Relaxed structures: Pm-3n Nb3Ge(111) on Fm-3m Cu(111)

1 cell of Nb3Ge(111) on 9 of Cu(111), with [01-1] along [10-1]; the film is strained by +4.3% and +4.3% in the plane and −3.5% along its normal. The learned potential PET-MAD placed the film on the substrate, for up to three pairs of terminations. DFT then relaxed up to 6 Å on each side of the interface, with the rest of the substrate held and the rest of the film rigid, and the same atoms of each slab alone.

The interface (54 Cu, 8 Ge and 24 Nb atoms), relaxed in r2SCAN+rVV10:
86
Lattice="7.5718 0 0 -3.7859 6.5574 0 0 0 35.84" pbc="T T F"
Cu 1.262 0.724 6.656
Cu 3.786 0.724 6.656
Cu 6.31 0.724 6.656
Cu 0.001 2.909 6.656
Cu 2.524 2.909 6.656
Cu 5.048 2.909 6.656
Cu -1.261 5.095 6.656
Cu 1.262 5.095 6.656
Cu 3.786 5.095 6.656
Cu 0 1.452 8.683
Cu 2.524 1.452 8.683
Cu 5.048 1.452 8.683
Cu -1.262 3.638 8.683
Cu 1.262 3.638 8.683
Cu 3.786 3.638 8.683
Cu -2.524 5.824 8.683
Cu 0 5.824 8.683
Cu 2.524 5.824 8.683
Cu 0.005 0.002 10.716
Cu 2.529 0.002 10.716
Cu 5.053 0.002 10.716
Cu -1.257 2.188 10.716
Cu 1.267 2.188 10.716
Cu 3.791 2.188 10.716
Cu -2.519 4.374 10.716
Cu 0.005 4.374 10.716
Cu 2.529 4.374 10.716
Cu 3.778 0.723 12.736
Cu 2.535 2.933 12.735
Cu 5.07 2.906 12.736
Cu 1.263 0.719 12.791
Cu 6.331 0.731 12.791
Cu 0.015 2.906 12.775
Cu -1.266 5.102 12.774
Cu 1.275 5.114 12.775
Cu 3.788 5.114 12.79
Cu 4.983 1.416 14.759
Cu 2.524 1.543 14.756
Cu -1.256 3.645 14.793
Cu 1.273 3.646 14.793
Cu 3.868 3.609 14.758
Cu 0.005 5.838 14.795
Cu 0.056 1.447 14.903
Cu -2.559 5.797 14.907
Cu 2.517 5.886 14.897
Cu 2.551 0.193 16.657
Cu 6.144 2.115 16.655
Cu 2.69 4.276 16.652
Cu 0.012 4.375 16.815
Cu 4.983 0.04 17.107
Cu 1.344 2.243 17.096
Cu 5.066 4.298 17.107
Cu 0.011 0.012 17.183
Cu 3.8 2.191 17.982
Nb -0.634 2.706 18.909
Nb 1.783 4.638 18.911
Nb -1.093 5.766 18.91
Ge -3.77 6.556 19.677
Nb 4.649 0.495 20.117
Nb 1.907 2.29 20.11
Nb 4.838 3.768 20.115
Ge 0.015 4.372 21.016
Nb 1.975 0.051 21.597
Nb 6.563 1.675 21.595
Nb 2.859 4.836 21.595
Ge 3.8 2.189 22.327
Nb 0.993 2.686 23.012
Nb -1.939 4.373 23.012
Nb 0.991 6.068 23.012
Ge 0.016 0.005 23.735
Nb 2.859 0.502 24.446
Nb 5.732 2.214 24.446
Nb 2.808 3.845 24.443
Ge 0.017 4.373 25.17
Nb 0.993 1.712 25.915
Nb -2.782 4.861 25.918
Nb 1.834 6.554 25.917
Ge 3.803 2.191 26.506
Nb -1.034 2.742 27.351
Nb 1.95 4.286 27.355
Nb -0.877 6.103 27.353
Ge 0.017 0.009 27.84
Nb 4.861 0.656 28.603
Nb 1.946 2.035 28.6
Nb 4.591 3.885 28.6
Ge 0.008 4.382 29.222

The strained slab of Pm-3n Nb3Ge(111) alone (8 Ge and 24 Nb atoms), relaxed in r2SCAN+rVV10:
32
Lattice="7.5718 0 0 -3.7859 6.5574 0 0 0 24" pbc="T T F"
Nb -0.54 2.791 6.847
Nb -1.058 5.657 6.847
Nb 1.682 4.676 6.851
Ge 0.028 0.002 7.457
Nb 4.595 0.414 8.134
Nb 1.878 2.391 8.133
Nb 4.952 3.758 8.13
Ge 0.024 4.372 9.006
Nb 1.982 0.019 9.475
Nb -0.97 1.684 9.471
Nb 2.851 4.855 9.473
Ge 3.811 2.188 10.282
Nb 0.995 2.671 10.951
Nb -1.939 4.378 10.951
Nb 1.013 6.067 10.953
Ge 0.025 0 11.664
Nb 2.868 0.498 12.375
Nb 5.741 2.209 12.376
Nb 2.817 3.841 12.373
Ge 0.026 4.369 13.1
Nb 1.002 1.708 13.845
Nb -2.773 4.856 13.847
Nb 1.843 6.549 13.847
Ge 3.812 2.187 14.436
Nb -1.024 2.738 15.281
Nb 1.959 4.281 15.285
Nb -0.868 6.098 15.283
Ge 0.026 0.004 15.77
Nb 4.87 0.652 16.532
Nb 1.955 2.03 16.529
Nb 4.6 3.881 16.529
Ge 0.017 4.377 17.152

The interface (54 Cu, 8 Ge and 24 Nb atoms), relaxed in r2SCAN+rVV10:
86
Lattice="7.5718 0 0 -3.7859 6.5574 0 0 0 35.84" pbc="T T F"
Cu 1.262 0.724 6.836
Cu 3.786 0.724 6.836
Cu 6.31 0.724 6.836
Cu 0.001 2.909 6.836
Cu 2.524 2.909 6.836
Cu 5.048 2.909 6.836
Cu -1.261 5.095 6.836
Cu 1.262 5.095 6.836
Cu 3.786 5.095 6.836
Cu 0 1.452 8.863
Cu 2.524 1.452 8.863
Cu 5.048 1.452 8.863
Cu -1.262 3.638 8.863
Cu 1.262 3.638 8.863
Cu 3.786 3.638 8.863
Cu -2.524 5.824 8.863
Cu 0 5.824 8.863
Cu 2.524 5.824 8.863
Cu 0.005 0.002 10.896
Cu 2.529 0.002 10.896
Cu 5.053 0.002 10.896
Cu -1.257 2.188 10.896
Cu 1.267 2.188 10.896
Cu 3.791 2.188 10.896
Cu -2.519 4.374 10.896
Cu 0.005 4.374 10.896
Cu 2.529 4.374 10.896
Cu 1.278 0.732 12.908
Cu 6.303 0.726 12.945
Cu -0.005 2.938 12.916
Cu 2.543 2.931 12.927
Cu 1.256 5.112 12.939
Cu 3.82 0.73 12.963
Cu 5.053 2.909 13.002
Cu -1.248 5.104 12.972
Cu 3.793 5.104 12.965
Cu -0.012 1.5 14.871
Cu 2.572 1.467 14.915
Cu 1.27 3.67 14.938
Cu 2.462 5.793 14.999
Cu -2.505 5.871 14.977
Cu 5.121 1.445 15.148
Cu -1.274 3.646 15.069
Cu 3.78 3.687 15.052
Cu 0.004 5.88 15.071
Cu 7.442 0.108 16.802
Cu 1.26 2.128 16.797
Cu 3.766 2.222 16.99
Cu 0.07 4.42 16.975
Cu 2.492 0.075 17.146
Cu -2.55 4.517 17.122
Cu 2.512 4.444 17.402
Cu 5.013 0.102 17.543
Cu -1.245 2.325 17.602
Ge 1.024 2.912 18.887
Nb 4.24 3.247 19.322
Nb -0.871 5.113 19.305
Nb 3.813 6.382 19.26
Ge 4.911 0.539 20.078
Nb 2.005 1.027 20.581
Nb 2.199 4.431 20.635
Nb -0.856 2.838 20.682
Ge -2.671 4.955 21.453
Nb 3.89 2.226 22.041
Nb 6.855 0.58 22.066
Nb 0.155 5.421 22.064
Ge 1.116 2.757 22.795
Nb 2.079 0.074 23.483
Nb -1.72 3.248 23.5
Nb 2.948 4.944 23.487
Ge 4.889 0.569 24.205
Nb 0.137 1.066 24.914
Nb 3.046 2.758 24.914
Nb 0.121 4.431 24.912
Ge -2.683 4.938 25.612
Nb 2.946 0.537 26.405
Nb 5.835 2.265 26.403
Nb 2.1 5.46 26.407
Ge 1.105 2.756 26.868
Nb 0.259 0.138 27.828
Nb 3.794 3.332 27.823
Nb -0.75 4.792 27.826
Ge 4.892 0.576 28.4
Nb 2.178 1.406 29.029
Nb -0.603 2.496 29.027
Nb 1.727 4.363 29.028

The strained slab of Pm-3n Nb3Ge(111) alone (8 Ge and 24 Nb atoms), relaxed in r2SCAN+rVV10:
32
Lattice="7.5718 0 0 -3.7859 6.5574 0 0 0 24" pbc="T T F"
Ge 1.114 2.778 6.932
Nb 4.224 3.358 7.496
Nb -0.914 5.178 7.496
Nb 3.859 6.378 7.494
Ge 4.908 0.595 8.158
Nb 1.968 1.037 8.77
Nb -0.819 2.919 8.765
Nb 2.213 4.391 8.764
Ge -2.665 4.971 9.623
Nb 6.863 0.614 10.17
Nb 3.915 2.281 10.165
Nb 0.159 5.451 10.163
Ge 1.121 2.784 10.946
Nb 2.103 0.1 11.63
Nb -1.698 3.271 11.631
Nb 2.945 4.978 11.627
Ge 4.904 0.597 12.332
Nb 0.151 1.095 13.041
Nb 3.06 2.787 13.041
Nb 0.136 4.46 13.039
Ge -2.668 4.966 13.739
Nb 2.961 0.565 14.533
Nb 5.849 2.293 14.53
Nb 2.115 5.488 14.535
Ge 1.119 2.784 14.996
Nb 3.808 3.36 15.95
Nb 0.273 0.167 15.956
Nb -0.736 4.82 15.953
Ge 4.907 0.604 16.528
Nb 2.192 1.434 17.156
Nb -0.588 2.524 17.154
Nb 1.742 4.391 17.155
